Relaxed structures: F-43m YNiSb(110) on Cmcm CaSO4(100)

3 cells of YNiSb(110) on 2 of CaSO4(100), with [001] along [010]; the film is strained by +4.1% and −2.1% in the plane and −0.8% along its normal. The learned potential PET-MAD placed the film on the substrate, for up to three pairs of terminations. DFT then relaxed up to 6 Å on each side of the interface, with the rest of the substrate held and the rest of the film rigid, and the same atoms of each slab alone.

The interface (24 Ca, 30 Ni, 96 O, 24 S, 30 Sb and 30 Y atoms), relaxed in r2SCAN+rVV10:
234
Lattice="6.1802 0 0 0 13.9425 0 0 0 56" pbc="T T F"
O 6.127 1.747 7.105
O 0.054 5.233 7.107
O 6.127 8.718 7.105
O 0.054 12.204 7.107
O 1.854 0.574 8.114
O 1.854 2.918 8.117
O 4.328 4.059 8.117
O 4.326 6.402 8.121
O 1.854 7.545 8.114
O 1.854 9.889 8.117
O 4.328 11.03 8.117
O 4.326 13.373 8.121
S 0.934 1.746 8.175
S 5.246 5.231 8.178
S 0.934 8.717 8.175
S 5.246 12.202 8.178
Ca 4.066 1.745 8.352
Ca 2.111 5.231 8.351
Ca 4.066 8.716 8.352
Ca 2.111 12.203 8.351
O 0.186 1.744 9.467
O 5.996 5.231 9.469
O 0.186 8.715 9.467
O 5.996 12.202 9.469
O 3.147 1.741 10.559
O 3.034 5.231 10.56
O 3.147 8.712 10.559
O 3.034 12.202 10.56
O 4.911 0.56 11.741
Ca 0.917 1.743 11.733
S 4.026 1.743 11.75
O 4.91 2.926 11.74
O 1.27 4.045 11.738
S 2.154 5.229 11.75
Ca 5.262 5.229 11.735
O 1.269 6.411 11.742
O 4.911 7.532 11.741
Ca 0.917 8.714 11.733
S 4.026 8.714 11.75
O 4.91 9.897 11.74
O 1.27 11.017 11.738
S 2.154 12.2 11.75
Ca 5.262 12.201 11.735
O 1.269 13.383 11.742
O 3.157 1.743 12.942
O 3.023 5.228 12.942
O 3.157 8.714 12.942
O 3.023 12.2 12.942
O 0.067 1.743 14.038
O 6.114 5.228 14.038
O 0.067 8.714 14.038
O 6.114 12.2 14.038
O 1.824 0.563 15.226
S 0.94 1.743 15.226
Ca 4.013 1.743 15.226
O 1.824 2.922 15.226
O 4.356 4.049 15.226
Ca 2.167 5.228 15.226
S 5.24 5.228 15.226
O 4.356 6.408 15.226
O 1.824 7.535 15.226
S 0.94 8.714 15.226
Ca 4.013 8.714 15.226
O 1.824 9.894 15.226
O 4.356 11.02 15.226
Ca 2.167 12.2 15.226
S 5.24 12.2 15.226
O 4.356 13.379 15.226
O 0.067 1.743 16.415
O 6.114 5.228 16.415
O 0.067 8.714 16.415
O 6.114 12.2 16.415
O 3.157 1.743 17.511
O 3.023 5.228 17.511
O 3.157 8.714 17.511
O 3.023 12.2 17.511
O 4.914 0.563 18.699
Ca 0.923 1.743 18.699
S 4.03 1.743 18.699
O 4.914 2.922 18.699
O 1.266 4.049 18.699
S 2.15 5.228 18.699
Ca 5.257 5.228 18.699
O 1.266 6.408 18.699
O 4.914 7.535 18.699
Ca 0.923 8.714 18.699
S 4.03 8.714 18.699
O 4.914 9.894 18.699
O 1.266 11.02 18.699
S 2.15 12.2 18.699
Ca 5.257 12.2 18.699
O 1.266 13.379 18.699
O 3.157 1.743 19.887
O 3.023 5.228 19.887
O 3.157 8.714 19.887
O 3.023 12.2 19.887
O 0.067 1.743 20.983
O 6.114 5.228 20.983
O 0.067 8.714 20.983
O 6.114 12.2 20.983
Ca 4.021 1.743 22.138
Ca 2.159 5.227 22.137
O 1.828 0.561 22.174
S 0.946 1.747 22.172
O 1.831 2.928 22.155
O 4.35 4.045 22.161
S 5.235 5.227 22.174
O 4.35 6.41 22.173
O 1.831 7.526 22.159
S 0.935 8.702 22.183
Ca 4.005 8.715 22.183
O 1.816 9.891 22.204
O 4.362 11.02 22.197
Ca 2.172 12.198 22.173
S 5.245 12.207 22.184
O 4.353 13.385 22.17
O 0.078 1.756 23.367
O 6.103 5.222 23.369
O 0.062 8.674 23.374
O 6.12 12.226 23.374
O 3.149 1.796 24.376
O 2.999 5.19 24.387
O 3.087 8.628 24.48
O 3.057 12.271 24.458
O 4.875 9.928 25.493
O 4.878 0.549 25.558
S 4.006 1.739 25.572
S 2.143 5.233 25.586
O 1.267 6.42 25.594
S 3.977 8.767 25.649
O 1.305 11.001 25.576
S 2.196 12.176 25.649
Ca 0.872 1.736 25.67
O 4.888 2.916 25.671
O 1.262 4.055 25.674
Ca 5.262 5.253 25.687
Ca 0.859 8.721 25.738
O 4.855 7.586 25.794
Ca 5.319 12.191 25.761
O 1.31 13.354 25.766
O 3.063 1.691 26.724
O 3.086 5.27 26.738
O 3.098 8.931 26.845
O 3.106 12.075 26.831
Y 3.057 10.533 28.766
Sb 6.155 10.58 28.825
Sb 6.164 1.248 28.889
Sb 6.112 5.886 28.87
Y 3.034 1.255 28.983
Y 2.989 5.909 28.965
Ni 1.425 3.584 29.134
Ni 1.388 8.235 29.072
Ni 1.435 12.855 29.1
Sb 3.076 3.584 31.114
Y 6.135 3.579 31.146
Ni 4.577 5.9 31.136
Y 6.116 8.224 31.098
Sb 3.054 8.26 31.075
Ni 4.557 10.545 31.071
Sb 3.081 12.832 31.072
Y 6.142 12.874 31.12
Ni 4.592 1.257 31.161
Y 3.041 1.241 33.317
Sb 6.152 1.25 33.334
Ni 1.552 3.578 33.336
Y 3.034 5.914 33.319
Sb 6.142 5.912 33.325
Ni 1.532 8.235 33.317
Y 3.039 10.549 33.309
Sb 6.14 10.544 33.31
Ni 1.547 12.862 33.325
Ni 4.625 1.255 35.524
Sb 3.065 3.577 35.522
Y 6.137 3.578 35.524
Ni 4.625 5.903 35.524
Sb 3.065 8.224 35.522
Y 6.137 8.226 35.524
Ni 4.625 10.55 35.524
Sb 3.065 12.872 35.522
Y 6.137 12.873 35.524
Y 3.047 1.254 37.738
Sb 6.155 1.253 37.736
Ni 1.535 3.579 37.738
Y 3.047 5.902 37.738
Sb 6.155 5.901 37.736
Ni 1.535 8.227 37.738
Y 3.047 10.549 37.738
Sb 6.155 10.548 37.736
Ni 1.535 12.874 37.738
Ni 4.625 1.255 39.952
Sb 3.065 3.577 39.951
Y 6.137 3.578 39.952
Ni 4.625 5.903 39.952
Sb 3.065 8.224 39.951
Y 6.137 8.226 39.952
Ni 4.625 10.55 39.952
Sb 3.065 12.872 39.951
Y 6.137 12.873 39.952
Y 3.047 1.254 42.166
Sb 6.155 1.253 42.165
Ni 1.535 3.579 42.166
Y 3.047 5.902 42.166
Sb 6.155 5.901 42.165
Ni 1.535 8.227 42.166
Y 3.047 10.549 42.166
Sb 6.155 10.548 42.165
Ni 1.535 12.874 42.166
Ni 4.625 1.255 44.38
Sb 3.065 3.577 44.379
Y 6.137 3.578 44.38
Ni 4.625 5.903 44.38
Sb 3.065 8.224 44.379
Y 6.137 8.226 44.38
Ni 4.625 10.55 44.38
Sb 3.065 12.872 44.379
Y 6.137 12.873 44.38
Y 3.039 1.252 46.584
Sb 6.155 1.253 46.607
Ni 1.513 3.576 46.586
Y 3.039 5.9 46.584
Sb 6.155 5.901 46.607
Ni 1.513 8.224 46.586
Y 3.039 10.547 46.584
Sb 6.155 10.548 46.607
Ni 1.513 12.871 46.586
Ni 4.523 1.25 48.644
Ni 4.523 5.897 48.644
Ni 4.523 10.545 48.644
Y 6.172 3.577 48.79
Y 6.172 8.224 48.79
Y 6.172 12.872 48.79
Sb 3.11 3.574 48.862
Sb 3.11 8.222 48.862
Sb 3.11 12.869 48.862

The strained slab of F-43m YNiSb(110) alone (30 Ni, 30 Sb and 30 Y atoms), relaxed in r2SCAN+rVV10:
90
Lattice="6.1802 0 0 0 13.9425 0 0 0 33.6" pbc="T T F"
Sb 6.07 1.242 6.776
Sb 6.07 5.889 6.776
Sb 6.07 10.537 6.776
Y 2.959 1.242 6.894
Y 2.959 5.889 6.894
Y 2.959 10.537 6.894
Ni 1.377 3.565 7.037
Ni 1.377 8.213 7.037
Ni 1.377 12.86 7.037
Sb 2.98 3.566 9.043
Sb 2.98 8.213 9.043
Sb 2.98 12.861 9.043
Ni 4.466 1.242 9.069
Y 6.04 3.566 9.05
Ni 4.466 5.889 9.069
Y 6.04 8.213 9.05
Ni 4.466 10.537 9.069
Y 6.04 12.861 9.05
Y 2.938 1.242 11.266
Sb 6.048 1.242 11.268
Ni 1.446 3.566 11.273
Y 2.938 5.889 11.266
Sb 6.048 5.89 11.268
Ni 1.446 8.213 11.273
Y 2.938 10.537 11.266
Sb 6.048 10.537 11.268
Ni 1.446 12.861 11.273
Ni 4.529 1.244 13.472
Sb 2.968 3.565 13.47
Y 6.04 3.567 13.472
Ni 4.529 5.891 13.472
Sb 2.968 8.213 13.47
Y 6.04 8.214 13.472
Ni 4.529 10.539 13.472
Sb 2.968 12.86 13.47
Y 6.04 12.862 13.472
Y 2.95 1.243 15.686
Sb 6.058 1.242 15.684
Ni 1.439 3.568 15.686
Y 2.95 5.89 15.686
Sb 6.058 5.889 15.684
Ni 1.439 8.215 15.686
Y 2.95 10.538 15.686
Sb 6.058 10.537 15.684
Ni 1.439 12.863 15.686
Ni 4.529 1.244 17.9
Sb 2.968 3.565 17.898
Y 6.04 3.567 17.9
Ni 4.529 5.891 17.9
Sb 2.968 8.213 17.898
Y 6.04 8.214 17.9
Ni 4.529 10.539 17.9
Sb 2.968 12.86 17.898
Y 6.04 12.862 17.9
Y 2.95 1.243 20.114
Sb 6.058 1.242 20.113
Ni 1.439 3.568 20.114
Y 2.95 5.89 20.114
Sb 6.058 5.889 20.113
Ni 1.439 8.215 20.114
Y 2.95 10.538 20.114
Sb 6.058 10.537 20.113
Ni 1.439 12.863 20.114
Ni 4.529 1.244 22.328
Sb 2.968 3.565 22.327
Y 6.04 3.567 22.328
Ni 4.529 5.891 22.328
Sb 2.968 8.213 22.327
Y 6.04 8.214 22.328
Ni 4.529 10.539 22.328
Sb 2.968 12.86 22.327
Y 6.04 12.862 22.328
Y 2.943 1.241 24.532
Ni 1.416 3.565 24.534
Y 2.943 5.888 24.532
Ni 1.416 8.212 24.534
Y 2.943 10.536 24.532
Ni 1.416 12.86 24.534
Sb 6.059 1.242 24.554
Sb 6.059 5.889 24.554
Sb 6.059 10.537 24.554
Ni 4.426 1.238 26.592
Ni 4.426 5.886 26.592
Ni 4.426 10.533 26.592
Y 6.075 3.565 26.738
Y 6.075 8.213 26.738
Y 6.075 12.86 26.738
Sb 3.013 3.563 26.81
Sb 3.013 8.21 26.81
Sb 3.013 12.858 26.81
